Relaxed structures: Fm-3m MgO(100) on I-42d CdSnAs2(100)

8 cells of MgO(100) on 1 of CdSnAs2(100), with [011] along [010]; the film is strained by +3.4% and +1.3% in the plane and −1.0% along its normal. The learned potential PET-MAD placed the film on the substrate, for up to three pairs of terminations. DFT then relaxed up to 6 Å on each side of the interface, with the rest of the substrate held and the rest of the film rigid, and the same atoms of each slab alone.

The interface (32 As, 16 Cd, 72 Mg, 72 O and 16 Sn atoms), relaxed in r2SCAN+rVV10:
208
Lattice="6.1211 0 0 0 11.989 0 0 0 57.6" pbc="T T F"
As 5.055 0.548 6.931
As 0.711 10.831 7.053
Sn 2.974 11.752 8.516
Sn 5.608 8.914 8.556
Cd 5.687 2.386 8.7
Cd 3.647 6.797 8.914
As 4.612 4.514 9.929
As 1.381 7.628 9.941
As 1.674 1.538 9.978
As 4.464 10.509 10.277
Cd 0.074 0.067 11.537
Sn 3.084 3.046 11.544
Sn 0.055 5.991 11.51
Cd 2.955 8.915 11.636
As 4.563 1.499 13.081
As 1.53 4.496 13.054
As 4.618 7.493 13.081
As 1.53 10.49 13.109
Sn 3.061 0 14.611
Cd 0 2.997 14.611
Cd 3.061 5.995 14.611
Sn 0 8.992 14.611
As 1.558 1.499 16.142
As 1.503 7.493 16.142
As 4.591 10.49 16.114
As 4.591 4.496 16.169
Cd 0 0 17.672
Sn 3.061 2.997 17.672
Sn 0 5.995 17.672
Cd 3.061 8.992 17.672
As 4.563 1.499 19.202
As 1.53 4.496 19.175
As 4.618 7.493 19.202
As 1.53 10.49 19.23
Sn 3.061 0 20.733
Cd 0 2.997 20.733
Cd 3.061 5.995 20.733
Sn 0 8.992 20.733
As 4.591 10.49 22.235
As 1.558 1.499 22.263
As 4.591 4.496 22.29
As 1.503 7.493 22.263
Cd 0 0 23.793
Sn 3.061 2.997 23.793
Sn 0 5.995 23.793
Cd 3.061 8.992 23.793
As 4.563 1.499 25.323
As 1.53 4.496 25.296
As 4.618 7.493 25.323
As 1.53 10.49 25.351
Cd 0.181 2.842 26.778
Sn 6.089 9.057 26.843
Cd 3.014 6.032 26.881
Sn 3.023 11.97 26.89
As 4.734 4.426 28.084
As 1.396 7.548 28.372
As 1.682 1.552 28.513
As 4.603 10.539 28.479
Cd 3.477 8.454 29.646
Cd 5.54 0.806 29.65
Sn 0.091 5.756 29.776
Sn 3.565 2.898 29.852
As 2.318 4.865 31.253
As 4.154 6.583 31.317
O 0.09 11.832 34.045
Mg 1.626 1.344 34.111
Mg 4.683 1.344 34.11
O 0.092 2.834 34.062
O 3.164 2.832 34.07
Mg 1.623 4.342 34.099
Mg 4.689 4.343 34.132
O 0.097 5.835 34.097
O 3.145 5.834 34.147
Mg 1.617 7.333 34.137
Mg 4.68 7.33 34.099
O 0.091 8.837 34.066
O 3.14 8.841 34.073
Mg 1.62 10.329 34.114
Mg 4.678 10.327 34.112
O 3.152 11.83 34.056
O 1.622 1.337 36.167
O 4.685 1.336 36.168
Mg 0.096 2.84 36.167
Mg 3.152 2.841 36.168
O 1.62 4.327 36.179
O 4.687 4.33 36.183
Mg 0.092 5.836 36.175
Mg 3.151 5.835 36.186
O 1.617 7.343 36.186
O 4.684 7.342 36.177
Mg 0.087 8.832 36.169
Mg 3.152 8.832 36.169
O 1.619 10.338 36.169
O 4.682 10.336 36.168
Mg 0.091 11.831 36.163
Mg 3.152 11.831 36.163
Mg 1.622 1.339 38.246
Mg 4.683 1.34 38.246
O 0.092 2.835 38.246
O 3.153 2.836 38.244
Mg 1.621 4.335 38.248
Mg 4.684 4.335 38.249
O 0.091 5.836 38.247
O 3.152 5.836 38.248
Mg 4.683 7.337 38.248
O 0.09 8.838 38.246
O 3.152 8.837 38.245
Mg 1.621 10.333 38.246
Mg 4.682 10.334 38.246
O 0.091 11.831 38.242
O 3.152 11.831 38.241
Mg 1.62 7.338 38.25
O 1.622 1.34 40.319
O 4.682 1.34 40.319
Mg 0.091 2.839 40.319
Mg 3.152 2.839 40.319
O 1.622 4.338 40.319
O 4.682 4.338 40.319
Mg 0.091 5.836 40.319
Mg 3.152 5.836 40.319
O 1.622 7.335 40.319
O 4.682 7.335 40.319
Mg 0.091 8.833 40.319
Mg 3.152 8.833 40.319
O 1.622 10.332 40.319
O 4.682 10.332 40.319
Mg 0.091 11.831 40.319
Mg 3.152 11.831 40.319
Mg 1.622 1.34 42.39
Mg 4.682 1.34 42.39
O 0.091 2.839 42.39
O 3.152 2.839 42.39
Mg 1.622 4.338 42.39
Mg 4.682 4.338 42.39
O 0.091 5.836 42.39
O 3.152 5.836 42.39
Mg 1.622 7.335 42.39
Mg 4.682 7.335 42.39
O 0.091 8.833 42.39
O 3.152 8.833 42.39
Mg 1.622 10.332 42.39
Mg 4.682 10.332 42.39
O 0.091 11.831 42.39
O 3.152 11.831 42.39
O 1.622 1.34 44.46
O 4.682 1.34 44.46
Mg 0.091 2.839 44.46
Mg 3.152 2.839 44.46
O 1.622 4.338 44.46
O 4.682 4.338 44.46
Mg 0.091 5.836 44.46
Mg 3.152 5.836 44.46
O 1.622 7.335 44.46
O 4.682 7.335 44.46
Mg 0.091 8.833 44.46
Mg 3.152 8.833 44.46
O 1.622 10.332 44.46
O 4.682 10.332 44.46
Mg 0.091 11.831 44.46
Mg 3.152 11.831 44.46
Mg 1.619 1.34 46.534
Mg 4.679 1.34 46.534
O 0.09 2.838 46.518
O 3.15 2.838 46.518
Mg 1.619 4.337 46.534
Mg 4.679 4.337 46.534
O 0.09 5.835 46.518
O 3.15 5.835 46.518
Mg 1.619 7.335 46.534
Mg 4.679 7.335 46.534
O 0.09 8.833 46.518
O 3.15 8.833 46.518
Mg 1.619 10.332 46.534
Mg 4.679 10.332 46.534
O 0.09 11.83 46.518
O 3.15 11.83 46.518
O 1.619 1.34 48.587
O 4.68 1.34 48.587
Mg 0.09 2.84 48.605
Mg 3.15 2.84 48.605
O 1.619 4.337 48.587
O 4.68 4.337 48.587
Mg 0.09 5.837 48.605
Mg 3.15 5.837 48.605
O 1.619 7.334 48.587
O 4.68 7.334 48.587
Mg 0.09 8.834 48.605
Mg 3.15 8.834 48.605
O 1.619 10.331 48.587
O 4.68 10.331 48.587
Mg 0.09 11.831 48.605
Mg 3.15 11.831 48.605
Mg 1.62 1.34 50.667
Mg 4.68 1.34 50.667
O 0.09 2.839 50.689
O 3.151 2.839 50.689
Mg 1.62 4.337 50.667
Mg 4.68 4.337 50.667
O 0.09 5.836 50.689
O 3.151 5.836 50.689
Mg 1.62 7.335 50.667
Mg 4.68 7.335 50.667
O 0.09 8.833 50.689
O 3.151 8.833 50.689
Mg 1.62 10.332 50.667
Mg 4.68 10.332 50.667
O 0.09 11.83 50.689
O 3.151 11.83 50.689

The strained slab of Fm-3m MgO(100) alone (72 Mg and 72 O atoms), relaxed in r2SCAN+rVV10:
144
Lattice="6.1211 0 0 0 11.989 0 0 0 30.24" pbc="T T F"
Mg 1.628 1.343 6.849
Mg 4.688 1.343 6.849
O 0.098 2.841 6.805
O 3.158 2.841 6.805
Mg 1.628 4.34 6.849
Mg 4.688 4.34 6.849
O 0.098 5.838 6.805
O 3.158 5.838 6.805
Mg 1.628 7.337 6.849
Mg 4.688 7.337 6.849
O 0.098 8.836 6.805
O 3.158 8.836 6.805
Mg 1.628 10.334 6.849
Mg 4.688 10.334 6.849
O 0.098 11.833 6.805
O 3.158 11.833 6.805
O 1.628 1.343 8.907
O 4.689 1.343 8.907
Mg 0.098 2.841 8.899
Mg 3.158 2.841 8.899
O 1.628 4.34 8.907
O 4.689 4.34 8.907
Mg 0.098 5.838 8.899
Mg 3.158 5.838 8.899
O 1.628 7.337 8.907
O 4.689 7.337 8.907
Mg 0.098 8.836 8.899
Mg 3.158 8.836 8.899
O 1.628 10.334 8.907
O 4.689 10.334 8.907
Mg 0.098 11.833 8.899
Mg 3.158 11.833 8.899
Mg 1.628 1.343 10.977
Mg 4.689 1.343 10.977
O 0.098 2.841 10.976
O 3.158 2.841 10.976
Mg 1.628 4.34 10.977
Mg 4.689 4.34 10.977
O 0.098 5.838 10.976
O 3.158 5.838 10.976
Mg 1.628 7.337 10.977
Mg 4.689 7.337 10.977
O 0.098 8.836 10.976
O 3.158 8.836 10.976
Mg 1.628 10.334 10.977
Mg 4.689 10.334 10.977
O 0.098 11.833 10.976
O 3.158 11.833 10.976
O 1.628 1.343 13.05
O 4.689 1.343 13.05
Mg 0.098 2.841 13.05
Mg 3.159 2.841 13.05
O 1.628 4.34 13.05
O 4.689 4.34 13.05
Mg 0.098 5.838 13.05
Mg 3.159 5.838 13.05
O 1.628 7.337 13.05
O 4.689 7.337 13.05
Mg 0.098 8.836 13.05
Mg 3.159 8.836 13.05
O 1.628 10.334 13.05
O 4.689 10.334 13.05
Mg 0.098 11.833 13.05
Mg 3.159 11.833 13.05
Mg 1.628 1.343 15.12
Mg 4.689 1.343 15.12
O 0.098 2.841 15.12
O 3.159 2.841 15.12
Mg 1.628 4.34 15.12
Mg 4.689 4.34 15.12
O 0.098 5.838 15.12
O 3.159 5.838 15.12
Mg 1.628 7.337 15.12
Mg 4.689 7.337 15.12
O 0.098 8.836 15.12
O 3.159 8.836 15.12
Mg 1.628 10.334 15.12
Mg 4.689 10.334 15.12
O 0.098 11.833 15.12
O 3.159 11.833 15.12
O 1.628 1.343 17.191
O 4.689 1.343 17.191
Mg 0.098 2.841 17.191
Mg 3.159 2.841 17.191
O 1.628 4.34 17.191
O 4.689 4.34 17.191
Mg 0.098 5.838 17.191
Mg 3.159 5.838 17.191
O 1.628 7.337 17.191
O 4.689 7.337 17.191
Mg 0.098 8.836 17.191
Mg 3.159 8.836 17.191
O 1.628 10.334 17.191
O 4.689 10.334 17.191
Mg 0.098 11.833 17.191
Mg 3.159 11.833 17.191
O 0.096 2.841 19.248
O 3.157 2.841 19.248
O 0.096 5.838 19.248
O 3.157 5.838 19.248
O 0.096 8.835 19.248
O 3.157 8.835 19.248
O 0.096 11.832 19.248
O 3.157 11.832 19.248
Mg 1.625 1.342 19.264
Mg 4.686 1.342 19.264
Mg 1.625 4.34 19.264
Mg 4.686 4.34 19.264
Mg 1.625 7.337 19.264
Mg 4.686 7.337 19.264
Mg 1.625 10.334 19.264
Mg 4.686 10.334 19.264
O 1.625 1.342 21.317
O 4.686 1.342 21.317
Mg 0.096 2.842 21.335
Mg 3.157 2.842 21.335
O 1.625 4.339 21.317
O 4.686 4.339 21.317
Mg 0.096 5.839 21.335
Mg 3.157 5.839 21.335
O 1.625 7.336 21.317
O 4.686 7.336 21.317
Mg 0.096 8.836 21.335
Mg 3.157 8.836 21.335
O 1.625 10.334 21.317
O 4.686 10.334 21.317
Mg 0.096 11.834 21.335
Mg 3.157 11.834 21.335
Mg 1.626 1.343 23.397
Mg 4.687 1.343 23.397
O 0.096 2.841 23.419
O 3.157 2.841 23.419
Mg 1.626 4.34 23.397
Mg 4.687 4.34 23.397
O 0.096 5.838 23.419
O 3.157 5.838 23.419
Mg 1.626 7.337 23.397
Mg 4.687 7.337 23.397
O 0.096 8.835 23.419
O 3.157 8.835 23.419
Mg 1.626 10.334 23.397
Mg 4.687 10.334 23.397
O 0.096 11.833 23.419
O 3.157 11.833 23.419
